Relaxed structures from a DFT study of these cases:
- a 2-atom Ti cluster on bare MgO(100)
- a single Ti adatom on bare MgO(100)
- a 3-atom Ti cluster on bare MgO(100)
- a 4-atom Ti cluster on bare MgO(100)
- a 5-atom Ti cluster on bare MgO(100)
- a 6-atom Ti cluster on bare MgO(100)

They can include metastable forms and reference structures, such as a clean host or a free molecule. Learned potentials proposed many of the starting structures, and made any amorphous part.

A slab (Mg48O48Ti, net moment 2 μB), relaxed in r2SCAN+rVV10 with the first 32 atoms held:
97
Lattice="11.8655 0 0 0 11.8655 0 0 0 22.7" pbc="T T F"
O 1.465 1.476 2
O 4.431 1.476 2
O 7.398 1.476 2
O 10.364 1.476 2
Mg 2.948 2.96 2.04
Mg 5.915 2.96 2.04
Mg 8.881 2.96 2.04
Mg 11.847 2.96 2.04
O 1.465 4.443 2
O 4.431 4.443 2
O 7.398 4.443 2
O 10.364 4.443 2
Mg 2.948 5.926 2.04
Mg 5.915 5.926 2.04
Mg 8.881 5.926 2.04
Mg 11.847 5.926 2.04
O 1.465 7.409 2
O 4.431 7.409 2
O 7.398 7.409 2
O 10.364 7.409 2
Mg 2.948 8.892 2.04
Mg 5.915 8.892 2.04
Mg 8.881 8.892 2.04
Mg 11.847 8.892 2.04
O 1.465 10.376 2
O 4.431 10.376 2
O 7.398 10.376 2
O 10.364 10.376 2
Mg 2.948 11.859 2.04
Mg 5.915 11.859 2.04
Mg 8.881 11.859 2.04
Mg 11.847 11.859 2.04
O 2.933 0.008 4.146
O 11.862 0.007 4.145
Mg 1.464 1.477 4.092
Mg 4.433 1.476 4.129
Mg 7.398 1.476 4.117
Mg 10.362 1.476 4.13
O 2.934 2.945 4.145
O 11.861 2.946 4.145
O 5.914 2.962 4.115
O 8.882 2.962 4.116
Mg 1.465 4.445 4.13
Mg 4.437 4.448 4.118
Mg 7.398 4.445 4.12
Mg 10.358 4.449 4.118
O 2.951 5.925 4.116
O 5.917 5.928 4.116
O 8.879 5.928 4.116
O 11.845 5.925 4.116
Mg 1.465 7.409 4.117
Mg 4.433 7.409 4.119
Mg 7.398 7.409 4.118
Mg 10.362 7.409 4.12
O 2.951 8.893 4.116
O 5.917 8.89 4.116
O 8.879 8.89 4.116
O 11.845 8.893 4.116
Mg 1.465 10.374 4.129
Mg 4.437 10.37 4.119
Mg 7.398 10.373 4.119
Mg 10.359 10.37 4.119
O 5.914 11.856 4.116
O 8.882 11.856 4.116
O 4.44 1.475 6.215
O 7.397 1.476 6.232
O 10.354 1.475 6.216
Mg 3.013 3.021 6.24
Mg 5.926 2.959 6.203
Mg 8.869 2.959 6.203
Mg 11.782 3.025 6.239
O 7.398 4.443 6.235
O 1.466 4.452 6.216
O 4.449 4.459 6.228
O 10.346 4.461 6.228
Mg 2.948 5.937 6.204
Mg 5.918 5.929 6.202
Mg 8.877 5.93 6.202
Mg 11.848 5.938 6.204
O 1.465 7.41 6.232
O 4.432 7.409 6.235
O 7.398 7.409 6.237
O 10.364 7.409 6.235
Mg 2.948 8.881 6.203
Mg 5.918 8.889 6.202
Mg 8.878 8.889 6.202
Mg 11.848 8.881 6.203
O 1.466 10.367 6.216
O 4.448 10.359 6.229
O 7.398 10.375 6.235
O 10.348 10.358 6.229
Mg 3.011 11.795 6.241
Mg 11.786 11.794 6.24
Mg 5.926 11.859 6.203
Mg 8.87 11.859 6.204
O 1.46 1.482 6.482
Ti 1.422 1.532 8.426

A slab (Mg48O48Ti, net moment 2 μB), relaxed in PBEsol with the first 32 atoms held:
97
Lattice="11.8655 0 0 0 11.8655 0 0 0 22.7" pbc="T T F"
O 1.465 1.476 2
O 4.431 1.476 2
O 7.398 1.476 2
O 10.364 1.476 2
Mg 2.948 2.96 2.04
Mg 5.915 2.96 2.04
Mg 8.881 2.96 2.04
Mg 11.847 2.96 2.04
O 1.465 4.443 2
O 4.431 4.443 2
O 7.398 4.443 2
O 10.364 4.443 2
Mg 2.948 5.926 2.04
Mg 5.915 5.926 2.04
Mg 8.881 5.926 2.04
Mg 11.847 5.926 2.04
O 1.465 7.409 2
O 4.431 7.409 2
O 7.398 7.409 2
O 10.364 7.409 2
Mg 2.948 8.892 2.04
Mg 5.915 8.892 2.04
Mg 8.881 8.892 2.04
Mg 11.847 8.892 2.04
O 1.465 10.376 2
O 4.431 10.376 2
O 7.398 10.376 2
O 10.364 10.376 2
Mg 2.948 11.859 2.04
Mg 5.915 11.859 2.04
Mg 8.881 11.859 2.04
Mg 11.847 11.859 2.04
Mg 1.465 1.476 4.096
Mg 4.431 1.476 4.148
Mg 7.398 1.476 4.129
Mg 10.364 1.476 4.148
O 5.914 2.963 4.128
O 8.881 2.963 4.128
Mg 1.465 4.443 4.149
Mg 4.437 4.448 4.132
Mg 7.398 4.445 4.132
Mg 10.359 4.448 4.133
O 2.951 5.926 4.128
O 5.917 5.928 4.128
O 8.879 5.928 4.128
O 11.844 5.926 4.128
Mg 1.465 7.409 4.129
Mg 4.434 7.409 4.132
Mg 7.398 7.409 4.129
Mg 10.362 7.409 4.132
O 2.951 8.893 4.128
O 5.917 8.89 4.128
O 8.879 8.89 4.128
O 11.844 8.893 4.128
Mg 1.465 10.376 4.148
Mg 4.436 10.37 4.132
Mg 7.398 10.373 4.132
Mg 10.359 10.37 4.133
O 5.914 11.856 4.128
O 8.881 11.855 4.128
O 2.933 0.008 4.167
O 11.862 0.008 4.166
O 2.933 2.945 4.166
O 11.862 2.945 4.166
O 4.446 1.476 6.244
O 10.348 1.476 6.243
Mg 5.929 2.959 6.226
Mg 8.866 2.959 6.227
O 1.465 4.458 6.243
Mg 2.948 5.94 6.227
Mg 5.92 5.931 6.226
Mg 8.876 5.931 6.226
Mg 11.848 5.94 6.227
Mg 2.948 8.878 6.226
Mg 5.92 8.887 6.226
Mg 8.876 8.887 6.226
Mg 11.847 8.878 6.226
O 1.465 10.361 6.244
Mg 5.929 11.859 6.226
Mg 8.866 11.859 6.227
O 7.397 1.476 6.261
Mg 3.026 3.038 6.287
Mg 11.769 3.038 6.287
O 7.398 4.444 6.264
O 4.455 4.466 6.259
O 10.341 4.466 6.26
O 1.465 7.41 6.261
O 4.432 7.409 6.264
O 7.398 7.409 6.267
O 10.363 7.409 6.264
O 4.455 10.352 6.26
O 7.398 10.375 6.264
O 10.341 10.352 6.26
Mg 3.027 11.78 6.29
Mg 11.769 11.78 6.288
O 1.462 1.48 6.515
Ti 1.461 1.482 8.353

A slab (Mg48O48Ti, net moment 2 μB), relaxed in rev-vdW-DF2 with the first 32 atoms held:
97
Lattice="11.8655 0 0 0 11.8655 0 0 0 22.7" pbc="T T F"
O 1.465 1.476 2
O 4.431 1.476 2
O 7.398 1.476 2
O 10.364 1.476 2
Mg 2.948 2.96 2.04
Mg 5.915 2.96 2.04
Mg 8.881 2.96 2.04
Mg 11.847 2.96 2.04
O 1.465 4.443 2
O 4.431 4.443 2
O 7.398 4.443 2
O 10.364 4.443 2
Mg 2.948 5.926 2.04
Mg 5.915 5.926 2.04
Mg 8.881 5.926 2.04
Mg 11.847 5.926 2.04
O 1.465 7.409 2
O 4.431 7.409 2
O 7.398 7.409 2
O 10.364 7.409 2
Mg 2.948 8.892 2.04
Mg 5.915 8.892 2.04
Mg 8.881 8.892 2.04
Mg 11.847 8.892 2.04
O 1.465 10.376 2
O 4.431 10.376 2
O 7.398 10.376 2
O 10.364 10.376 2
Mg 2.948 11.859 2.04
Mg 5.915 11.859 2.04
Mg 8.881 11.859 2.04
Mg 11.847 11.859 2.04
Mg 1.465 1.477 4.103
Mg 7.398 1.476 4.146
O 5.914 2.962 4.146
O 8.882 2.962 4.146
Mg 4.436 4.447 4.149
Mg 7.398 4.445 4.149
Mg 10.36 4.447 4.149
O 2.951 5.925 4.146
O 5.917 5.928 4.146
O 8.879 5.928 4.146
O 11.845 5.925 4.146
Mg 1.465 7.409 4.146
Mg 4.433 7.409 4.149
Mg 7.398 7.409 4.146
Mg 10.362 7.409 4.149
O 2.951 8.893 4.146
O 5.917 8.89 4.146
O 8.879 8.89 4.146
O 11.845 8.893 4.146
Mg 4.436 10.371 4.15
Mg 7.398 10.373 4.149
Mg 10.36 10.371 4.15
O 5.914 11.856 4.146
O 8.882 11.856 4.146
O 2.932 0.009 4.182
O 11.863 0.009 4.181
Mg 4.432 1.476 4.164
Mg 10.363 1.476 4.165
O 2.932 2.944 4.181
O 11.863 2.944 4.181
Mg 1.465 4.444 4.166
Mg 1.465 10.375 4.165
O 4.44 1.476 6.272
O 7.397 1.476 6.291
O 10.355 1.476 6.272
Mg 3.017 3.026 6.317
Mg 5.927 2.96 6.263
Mg 8.868 2.959 6.264
Mg 11.778 3.028 6.317
O 7.398 4.443 6.294
O 1.465 4.452 6.273
O 4.451 4.462 6.289
O 10.344 4.462 6.289
Mg 2.948 5.938 6.265
Mg 5.919 5.93 6.263
Mg 8.877 5.93 6.263
Mg 11.848 5.939 6.264
O 1.465 7.41 6.291
O 4.432 7.409 6.294
O 7.398 7.409 6.296
O 10.364 7.409 6.294
Mg 2.949 8.88 6.264
Mg 5.919 8.888 6.263
Mg 8.877 8.888 6.263
Mg 11.847 8.88 6.263
O 1.465 10.367 6.273
O 4.451 10.356 6.289
O 7.398 10.375 6.294
O 10.345 10.356 6.289
Mg 3.016 11.791 6.32
Mg 11.78 11.79 6.318
Mg 5.927 11.858 6.264
Mg 8.869 11.859 6.265
O 1.461 1.481 6.588
Ti 1.447 1.499 8.476

A slab (Mg48O48Ti2, net moment 2 μB), relaxed in r2SCAN+rVV10 with the first 32 atoms held:
98
Lattice="11.8655 0 0 0 11.8655 0 0 0 22.7" pbc="T T F"
O 1.465 1.476 2
O 4.431 1.476 2
O 7.398 1.476 2
O 10.364 1.476 2
Mg 2.948 2.96 2.04
Mg 5.915 2.96 2.04
Mg 8.881 2.96 2.04
Mg 11.847 2.96 2.04
O 1.465 4.443 2
O 4.431 4.443 2
O 7.398 4.443 2
O 10.364 4.443 2
Mg 2.948 5.926 2.04
Mg 5.915 5.926 2.04
Mg 8.881 5.926 2.04
Mg 11.847 5.926 2.04
O 1.465 7.409 2
O 4.431 7.409 2
O 7.398 7.409 2
O 10.364 7.409 2
Mg 2.948 8.892 2.04
Mg 5.915 8.892 2.04
Mg 8.881 8.892 2.04
Mg 11.847 8.892 2.04
O 1.465 10.376 2
O 4.431 10.376 2
O 7.398 10.376 2
O 10.364 10.376 2
Mg 2.948 11.859 2.04
Mg 5.915 11.859 2.04
Mg 8.881 11.859 2.04
Mg 11.847 11.859 2.04
O 2.959 0.002 4.137
O 8.87 0.002 4.137
Mg 1.463 1.477 4.123
Mg 4.431 1.477 4.126
Mg 7.398 1.477 4.127
Mg 10.366 1.477 4.123
O 2.959 2.95 4.138
O 8.87 2.95 4.138
O 11.847 2.964 4.111
Mg 1.46 4.448 4.118
Mg 10.369 4.448 4.118
Mg 4.422 4.452 4.12
Mg 7.407 4.452 4.12
O 2.942 5.929 4.11
O 5.915 5.927 4.11
O 8.887 5.929 4.11
O 11.847 5.929 4.113
Mg 1.462 7.409 4.115
Mg 4.428 7.409 4.114
Mg 7.401 7.409 4.114
Mg 10.367 7.409 4.115
O 2.942 8.89 4.11
O 5.915 8.892 4.111
O 8.887 8.89 4.11
O 11.847 8.89 4.113
Mg 1.46 10.37 4.117
Mg 4.422 10.366 4.12
Mg 7.407 10.366 4.12
Mg 10.369 10.37 4.117
O 11.847 11.854 4.111
O 5.915 0.01 4.162
O 5.915 2.942 4.163
O 1.452 1.476 6.211
O 10.377 1.476 6.211
Mg 2.884 3.005 6.239
Mg 8.945 3.006 6.239
Mg 11.848 2.958 6.202
Mg 5.915 3.12 6.249
O 1.45 4.455 6.227
O 4.409 4.478 6.2
O 7.421 4.478 6.2
O 10.379 4.456 6.228
Mg 2.943 5.939 6.2
Mg 8.886 5.939 6.2
Mg 11.847 5.931 6.202
Mg 5.915 5.955 6.201
O 1.464 7.409 6.232
O 4.43 7.41 6.226
O 7.399 7.41 6.226
O 10.365 7.409 6.232
Mg 2.943 8.879 6.199
Mg 5.915 8.864 6.201
Mg 8.886 8.879 6.2
Mg 11.847 8.887 6.202
O 4.408 10.342 6.202
O 7.421 10.342 6.202
O 1.451 10.363 6.227
O 10.378 10.363 6.227
Mg 5.914 11.703 6.244
Mg 2.883 11.813 6.231
Mg 8.946 11.813 6.231
Mg 11.847 11.861 6.202
O 4.396 1.472 6.392
O 7.433 1.472 6.392
Ti 4.833 1.477 8.332
Ti 6.997 1.475 8.33

A slab (Mg48O48Ti2, net moment 2 μB), relaxed in PBEsol with the first 32 atoms held:
98
Lattice="11.8655 0 0 0 11.8655 0 0 0 22.7" pbc="T T F"
O 1.465 1.476 2
O 4.431 1.476 2
O 7.398 1.476 2
O 10.364 1.476 2
Mg 2.948 2.96 2.04
Mg 5.915 2.96 2.04
Mg 8.881 2.96 2.04
Mg 11.847 2.96 2.04
O 1.465 4.443 2
O 4.431 4.443 2
O 7.398 4.443 2
O 10.364 4.443 2
Mg 2.948 5.926 2.04
Mg 5.915 5.926 2.04
Mg 8.881 5.926 2.04
Mg 11.847 5.926 2.04
O 1.465 7.409 2
O 4.431 7.409 2
O 7.398 7.409 2
O 10.364 7.409 2
Mg 2.948 8.892 2.04
Mg 5.915 8.892 2.04
Mg 8.881 8.892 2.04
Mg 11.847 8.892 2.04
O 1.465 10.376 2
O 4.431 10.376 2
O 7.398 10.376 2
O 10.364 10.376 2
Mg 2.948 11.859 2.04
Mg 5.915 11.859 2.04
Mg 8.881 11.859 2.04
Mg 11.847 11.859 2.04
Mg 1.464 1.477 4.138
Mg 4.433 1.477 4.138
Mg 7.397 1.477 4.139
Mg 10.366 1.477 4.139
O 11.847 2.964 4.125
Mg 1.461 4.447 4.132
Mg 10.368 4.447 4.133
Mg 4.422 4.452 4.134
Mg 7.407 4.452 4.134
O 2.942 5.929 4.123
O 5.915 5.927 4.123
O 8.887 5.929 4.123
O 11.847 5.928 4.127
Mg 1.462 7.409 4.128
Mg 4.428 7.409 4.127
Mg 7.401 7.409 4.127
Mg 10.367 7.409 4.128
O 2.942 8.889 4.122
O 5.915 8.891 4.123
O 8.887 8.889 4.122
O 11.847 8.89 4.126
Mg 1.46 10.371 4.132
Mg 4.422 10.366 4.134
Mg 7.407 10.366 4.134
Mg 10.369 10.371 4.132
O 11.847 11.854 4.124
O 2.961 0.004 4.155
O 5.915 0.009 4.176
O 8.868 0.004 4.155
O 2.961 2.949 4.155
O 5.915 2.944 4.177
O 8.868 2.949 4.155
O 1.453 1.476 6.242
O 10.376 1.476 6.242
Mg 11.848 2.958 6.228
O 4.407 4.481 6.229
O 7.422 4.481 6.229
Mg 2.942 5.94 6.224
Mg 8.887 5.94 6.224
Mg 11.847 5.932 6.227
Mg 5.915 5.956 6.225
Mg 2.942 8.879 6.224
Mg 5.915 8.863 6.225
Mg 8.887 8.879 6.224
Mg 11.847 8.887 6.226
O 4.407 10.337 6.228
O 7.422 10.337 6.229
Mg 11.847 11.86 6.228
Mg 2.884 3.006 6.269
Mg 8.945 3.007 6.27
Mg 5.915 3.124 6.273
O 1.449 4.457 6.258
O 10.38 4.457 6.258
O 1.464 7.409 6.261
O 4.43 7.409 6.256
O 7.399 7.409 6.257
O 10.366 7.409 6.261
O 1.449 10.361 6.258
O 10.38 10.361 6.258
Mg 5.914 11.697 6.272
Mg 2.884 11.812 6.266
Mg 8.945 11.812 6.266
O 4.406 1.475 6.424
O 7.423 1.475 6.423
Ti 4.834 1.478 8.333
Ti 6.996 1.477 8.332

A slab (Mg48O48Ti2, net moment 2 μB), relaxed in rev-vdW-DF2 with the first 32 atoms held:
98
Lattice="11.8655 0 0 0 11.8655 0 0 0 22.7" pbc="T T F"
O 1.465 1.476 2
O 4.431 1.476 2
O 7.398 1.476 2
O 10.364 1.476 2
Mg 2.948 2.96 2.04
Mg 5.915 2.96 2.04
Mg 8.881 2.96 2.04
Mg 11.847 2.96 2.04
O 1.465 4.443 2
O 4.431 4.443 2
O 7.398 4.443 2
O 10.364 4.443 2
Mg 2.948 5.926 2.04
Mg 5.915 5.926 2.04
Mg 8.881 5.926 2.04
Mg 11.847 5.926 2.04
O 1.465 7.409 2
O 4.431 7.409 2
O 7.398 7.409 2
O 10.364 7.409 2
Mg 2.948 8.892 2.04
Mg 5.915 8.892 2.04
Mg 8.881 8.892 2.04
Mg 11.847 8.892 2.04
O 1.465 10.376 2
O 4.431 10.376 2
O 7.398 10.376 2
O 10.364 10.376 2
Mg 2.948 11.859 2.04
Mg 5.915 11.859 2.04
Mg 8.881 11.859 2.04
Mg 11.847 11.859 2.04
Mg 4.432 1.476 4.148
Mg 7.397 1.476 4.149
O 11.847 2.964 4.142
Mg 1.461 4.447 4.148
Mg 10.368 4.447 4.148
O 2.942 5.928 4.139
O 5.915 5.926 4.14
O 8.887 5.928 4.139
O 11.847 5.928 4.143
Mg 1.462 7.409 4.144
Mg 4.428 7.409 4.142
Mg 7.401 7.409 4.142
Mg 10.367 7.409 4.144
O 2.942 8.89 4.139
O 5.915 8.892 4.14
O 8.887 8.89 4.139
O 11.847 8.89 4.143
Mg 1.461 10.371 4.148
Mg 10.368 10.371 4.148
O 11.847 11.855 4.143
O 2.961 0.004 4.171
O 5.915 0.012 4.194
O 8.868 0.004 4.171
Mg 1.463 1.476 4.156
Mg 10.366 1.476 4.156
O 2.961 2.949 4.171
O 5.915 2.941 4.194
O 8.868 2.949 4.171
Mg 4.423 4.451 4.152
Mg 7.406 4.451 4.152
Mg 4.423 10.367 4.152
Mg 7.406 10.367 4.152
O 1.456 1.476 6.273
O 10.373 1.476 6.273
Mg 2.886 3.005 6.303
Mg 8.943 3.006 6.303
Mg 11.847 2.959 6.266
Mg 5.915 3.109 6.307
O 1.45 4.457 6.287
O 4.409 4.475 6.258
O 7.42 4.475 6.259
O 10.379 4.457 6.287
Mg 2.942 5.939 6.26
Mg 8.887 5.939 6.261
Mg 11.847 5.932 6.263
Mg 5.915 5.953 6.261
O 1.464 7.409 6.29
O 4.43 7.409 6.285
O 7.399 7.409 6.285
O 10.365 7.409 6.29
Mg 2.942 8.879 6.26
Mg 5.915 8.866 6.261
Mg 8.886 8.879 6.26
Mg 11.847 8.887 6.263
O 4.409 10.343 6.259
O 7.42 10.343 6.259
O 1.45 10.362 6.287
O 10.379 10.362 6.287
Mg 5.914 11.71 6.308
Mg 2.886 11.813 6.301
Mg 8.943 11.813 6.302
Mg 11.847 11.859 6.266
O 4.409 1.476 6.471
O 7.42 1.476 6.471
Ti 4.83 1.479 8.412
Ti 7 1.478 8.412

A slab (Mg48O48Ti3, net moment 2 μB), relaxed in r2SCAN+rVV10 with the first 32 atoms held:
99
Lattice="11.8655 0 0 0 11.8655 0 0 0 22.7" pbc="T T F"
O 1.465 1.476 2
O 4.431 1.476 2
O 7.398 1.476 2
O 10.364 1.476 2
Mg 2.948 2.96 2.04
Mg 5.915 2.96 2.04
Mg 8.881 2.96 2.04
Mg 11.847 2.96 2.04
O 1.465 4.443 2
O 4.431 4.443 2
O 7.398 4.443 2
O 10.364 4.443 2
Mg 2.948 5.926 2.04
Mg 5.915 5.926 2.04
Mg 8.881 5.926 2.04
Mg 11.847 5.926 2.04
O 1.465 7.409 2
O 4.431 7.409 2
O 7.398 7.409 2
O 10.364 7.409 2
Mg 2.948 8.892 2.04
Mg 5.915 8.892 2.04
Mg 8.881 8.892 2.04
Mg 11.847 8.892 2.04
O 1.465 10.376 2
O 4.431 10.376 2
O 7.398 10.376 2
O 10.364 10.376 2
Mg 2.948 11.859 2.04
Mg 5.915 11.859 2.04
Mg 8.881 11.859 2.04
Mg 11.847 11.859 2.04
Mg 1.475 1.484 4.09
Mg 4.433 1.477 4.13
Mg 7.388 1.484 4.115
Mg 10.34 1.5 4.108
O 2.931 2.942 4.142
O 11.861 2.944 4.132
O 5.908 2.965 4.11
O 8.869 2.972 4.1
Mg 1.464 4.443 4.127
Mg 4.433 4.444 4.119
Mg 7.392 4.448 4.114
Mg 10.356 4.452 4.115
O 2.954 5.915 4.108
O 5.917 5.923 4.111
O 8.876 5.933 4.11
O 11.843 5.923 4.11
Mg 1.471 7.401 4.125
Mg 4.438 7.402 4.115
Mg 7.396 7.407 4.119
Mg 10.364 7.407 4.13
O 2.952 8.888 4.121
O 5.926 8.886 4.108
O 8.899 8.909 4.142
Mg 1.485 10.355 4.144
Mg 4.439 10.369 4.124
Mg 7.397 10.377 4.127
Mg 10.356 10.366 4.09
O 8.896 11.845 4.132
O 5.917 11.863 4.109
O 11.855 11.851 4.143
O 2.925 0.005 4.161
O 11.836 8.915 4.161
Mg 11.786 0.055 6.133
O 10.325 1.516 6.143
Mg 8.813 0.06 6.249
O 4.442 1.493 6.213
O 7.376 1.496 6.217
Mg 2.98 3.002 6.24
Mg 5.915 2.966 6.202
Mg 8.862 2.978 6.198
Mg 11.781 3.028 6.249
O 1.463 4.436 6.22
O 4.436 4.447 6.233
O 7.393 4.448 6.226
O 10.345 4.465 6.217
Mg 2.951 5.917 6.205
Mg 5.916 5.924 6.203
Mg 8.874 5.926 6.203
Mg 11.849 5.914 6.206
O 1.481 7.361 6.195
O 4.454 7.387 6.214
O 7.394 7.405 6.233
O 10.347 7.399 6.213
Mg 3.014 8.827 6.242
Mg 5.923 8.89 6.204
Mg 8.839 8.86 6.24
O 4.48 10.36 6.194
O 7.404 10.378 6.22
Mg 5.927 11.857 6.206
Mg 0.003 8.767 6.305
O 1.52 10.32 6.259
Mg 3.074 11.837 6.305
O 1.423 1.506 6.481
O 10.335 10.418 6.481
Ti 1.354 10.487 8.3
Ti 1.117 0.996 8.397
Ti 10.846 10.724 8.397

A slab (Mg48O48Ti3, net moment 4 μB), relaxed in r2SCAN+rVV10 with the first 32 atoms held:
99
Lattice="11.8655 0 0 0 11.8655 0 0 0 22.7" pbc="T T F"
O 1.465 1.476 2
O 4.431 1.476 2
O 7.398 1.476 2
O 10.364 1.476 2
Mg 2.948 2.96 2.04
Mg 5.915 2.96 2.04
Mg 8.881 2.96 2.04
Mg 11.847 2.96 2.04
O 1.465 4.443 2
O 4.431 4.443 2
O 7.398 4.443 2
O 10.364 4.443 2
Mg 2.948 5.926 2.04
Mg 5.915 5.926 2.04
Mg 8.881 5.926 2.04
Mg 11.847 5.926 2.04
O 1.465 7.409 2
O 4.431 7.409 2
O 7.398 7.409 2
O 10.364 7.409 2
Mg 2.948 8.892 2.04
Mg 5.915 8.892 2.04
Mg 8.881 8.892 2.04
Mg 11.847 8.892 2.04
O 1.465 10.376 2
O 4.431 10.376 2
O 7.398 10.376 2
O 10.364 10.376 2
Mg 2.948 11.859 2.04
Mg 5.915 11.859 2.04
Mg 8.881 11.859 2.04
Mg 11.847 11.859 2.04
Mg 1.478 1.464 4.107
Mg 4.433 1.475 4.12
Mg 7.397 1.477 4.131
Mg 10.364 1.467 4.122
O 2.956 2.954 4.109
O 5.929 2.974 4.139
O 11.853 2.953 4.111
Mg 1.474 4.443 4.123
Mg 4.431 4.444 4.125
Mg 7.39 4.433 4.11
Mg 10.381 4.426 4.139
O 2.948 5.928 4.112
O 5.926 5.917 4.128
O 8.89 5.918 4.14
Mg 1.464 7.409 4.132
Mg 4.421 7.416 4.116
Mg 7.374 7.432 4.108
Mg 10.375 7.417 4.108
O 2.942 8.897 4.111
O 5.904 8.903 4.103
O 8.89 8.882 4.126
O 11.833 8.878 4.138
Mg 1.466 10.374 4.12
Mg 4.427 10.38 4.115
Mg 7.39 10.386 4.115
Mg 10.364 10.376 4.124
O 2.95 11.856 4.113
O 5.91 11.864 4.111
O 8.879 11.858 4.112
O 11.853 11.851 4.109
O 8.876 2.979 4.16
O 11.827 5.931 4.161
Mg 8.819 5.992 6.129
O 10.389 1.438 6.209
O 1.484 1.458 6.22
O 4.428 1.473 6.234
O 7.383 1.464 6.213
Mg 0.049 2.892 6.169
Mg 5.88 2.936 6.244
Mg 2.962 2.957 6.201
O 1.502 4.418 6.211
O 4.43 4.445 6.216
Mg 2.957 5.925 6.21
Mg 5.849 5.981 6.234
O 1.476 7.424 6.215
O 4.412 7.426 6.22
O 7.359 7.45 6.16
Mg 0.005 8.927 6.242
Mg 2.947 8.897 6.205
Mg 5.896 8.911 6.2
Mg 8.826 8.958 6.226
O 1.468 10.379 6.233
O 4.427 10.38 6.228
O 7.381 10.395 6.219
O 10.361 10.376 6.218
Mg 11.85 11.845 6.201
Mg 2.952 11.855 6.203
Mg 5.91 11.86 6.204
Mg 8.882 11.85 6.209
Mg 8.892 2.848 6.31
O 10.447 4.357 6.278
Mg 0.09 5.915 6.317
O 7.368 4.488 6.427
O 10.319 7.445 6.425
Ti 10.215 4.574 8.315
Ti 7.912 4.817 8.416
Ti 9.975 6.901 8.418

A slab (Mg48O48Ti3, net moment 2 μB), relaxed in r2SCAN+rVV10 with the first 32 atoms held:
99
Lattice="11.8655 0 0 0 11.8655 0 0 0 22.7" pbc="T T F"
O 1.465 1.476 2
O 4.431 1.476 2
O 7.398 1.476 2
O 10.364 1.476 2
Mg 2.948 2.96 2.04
Mg 5.915 2.96 2.04
Mg 8.881 2.96 2.04
Mg 11.847 2.96 2.04
O 1.465 4.443 2
O 4.431 4.443 2
O 7.398 4.443 2
O 10.364 4.443 2
Mg 2.948 5.926 2.04
Mg 5.915 5.926 2.04
Mg 8.881 5.926 2.04
Mg 11.847 5.926 2.04
O 1.465 7.409 2
O 4.431 7.409 2
O 7.398 7.409 2
O 10.364 7.409 2
Mg 2.948 8.892 2.04
Mg 5.915 8.892 2.04
Mg 8.881 8.892 2.04
Mg 11.847 8.892 2.04
O 1.465 10.376 2
O 4.431 10.376 2
O 7.398 10.376 2
O 10.364 10.376 2
Mg 2.948 11.859 2.04
Mg 5.915 11.859 2.04
Mg 8.881 11.859 2.04
Mg 11.847 11.859 2.04
O 2.959 0.001 4.136
O 8.87 0.001 4.136
Mg 1.463 1.477 4.119
Mg 4.438 1.476 4.129
Mg 7.391 1.476 4.129
Mg 10.366 1.477 4.119
O 2.96 2.952 4.135
O 8.869 2.952 4.135
O 11.847 2.966 4.109
Mg 4.433 4.446 4.128
Mg 7.396 4.446 4.128
Mg 1.459 4.454 4.111
Mg 10.37 4.454 4.111
O 2.945 5.927 4.112
O 5.915 5.926 4.112
O 8.884 5.927 4.112
O 11.847 5.931 4.109
Mg 1.464 7.41 4.114
Mg 4.429 7.409 4.114
Mg 7.4 7.409 4.114
Mg 10.365 7.409 4.114
O 2.945 8.891 4.112
O 5.915 8.892 4.113
O 8.884 8.891 4.112
O 11.847 8.886 4.108
Mg 1.458 10.365 4.111
Mg 4.431 10.371 4.128
Mg 7.398 10.371 4.128
Mg 10.371 10.365 4.111
O 11.847 11.855 4.11
O 5.915 0.013 4.175
O 5.915 2.939 4.175
O 1.456 1.48 6.206
O 10.373 1.48 6.207
Mg 2.873 3.035 6.209
Mg 8.956 3.036 6.209
Mg 11.847 2.963 6.201
O 1.446 4.464 6.217
O 4.415 4.47 6.211
O 7.414 4.47 6.211
O 10.383 4.464 6.217
Mg 2.946 5.942 6.203
Mg 5.915 5.949 6.202
Mg 8.883 5.942 6.204
Mg 11.847 5.936 6.199
O 1.465 7.409 6.231
O 4.431 7.409 6.228
O 7.398 7.409 6.228
O 10.364 7.409 6.231
Mg 2.945 8.877 6.204
Mg 5.915 8.868 6.203
Mg 8.884 8.877 6.204
Mg 11.847 8.884 6.198
O 4.414 10.347 6.211
O 7.415 10.347 6.211
O 1.444 10.354 6.214
O 10.385 10.354 6.214
Mg 2.866 11.783 6.214
Mg 8.963 11.783 6.214
Mg 11.847 11.858 6.204
Mg 5.915 3.082 6.331
Mg 5.915 11.73 6.322
O 4.414 1.475 6.392
O 7.416 1.475 6.392
Ti 4.243 1.441 8.346
Ti 7.586 1.443 8.347
Ti 5.915 1.459 9.678
